Relaxed point defects in LaSbBa4Se4 (I4/m)

Each is one defect in a periodic cell, named by the atoms that it adds and removes. Nearby atoms may have rearranged, and its site needn't be the most stable one. Unless it was free, the lattice is the bulk crystal's, which may come from another functional.

One Se vacancy (Ba24La6Sb6Se23, net moment 1 μB), relaxed in r2SCAN+rVV10:
59
Lattice="0 -10.4572 0 10.4572 0 0 0 0 19.6898" pbc="T T T"
Ba 6.383 -8.363 0
Se 9.477 -7.5 0
Ba 1.994 -6.197 0
Sb 5.19 -5.225 0
Ba 8.394 -4.198 0
Se 0.972 -2.983 0
Ba 4.143 -2.057 0
Se 7.399 -1.02 0
La 10.24 -0.087 0
Sb 0.026 -10.453 3.224
Se 6.23 -8.212 3.266
Ba 9.414 -7.264 3.296
Se 2.251 -6.248 3.262
La 5.23 -5.227 3.297
Se 8.204 -4.229 3.276
Ba 1.051 -3.196 3.296
Se 4.219 -2.229 3.267
Ba 7.26 -1.063 3.311
Ba 3.209 -9.397 3.354
Se 2.987 -9.452 6.554
Ba 6.295 -8.416 6.572
Se 9.463 -7.488 6.56
Ba 2.038 -6.275 6.57
Sb 5.23 -5.227 6.553
Ba 8.425 -4.179 6.569
Se 1.003 -2.973 6.561
Ba 4.176 -2.039 6.572
Se 7.498 -0.998 6.562
La 10.455 -0.004 6.574
Sb 0.014 -10.455 9.845
Ba 3.201 -9.401 9.845
Se 6.237 -8.204 9.845
Ba 9.411 -7.263 9.845
Se 2.258 -6.231 9.845
La 5.235 -5.228 9.845
Se 8.209 -4.228 9.845
Ba 1.06 -3.194 9.845
Se 4.234 -2.249 9.845
Ba 7.271 -1.056 9.845
Se 2.987 -9.452 13.136
Ba 6.295 -8.416 13.118
Se 9.463 -7.488 13.129
Ba 2.038 -6.275 13.119
Sb 5.23 -5.227 13.136
Ba 8.425 -4.179 13.121
Se 1.003 -2.973 13.129
Ba 4.176 -2.039 13.117
Se 7.498 -0.998 13.128
La 10.455 -0.004 13.116
Ba 3.209 -9.397 16.336
Se 6.23 -8.212 16.424
Ba 9.414 -7.264 16.394
Se 2.251 -6.248 16.428
La 5.23 -5.227 16.393
Se 8.204 -4.229 16.414
Ba 1.051 -3.196 16.394
Se 4.219 -2.229 16.423
Ba 7.26 -1.063 16.378
Sb 0.026 -10.453 16.466
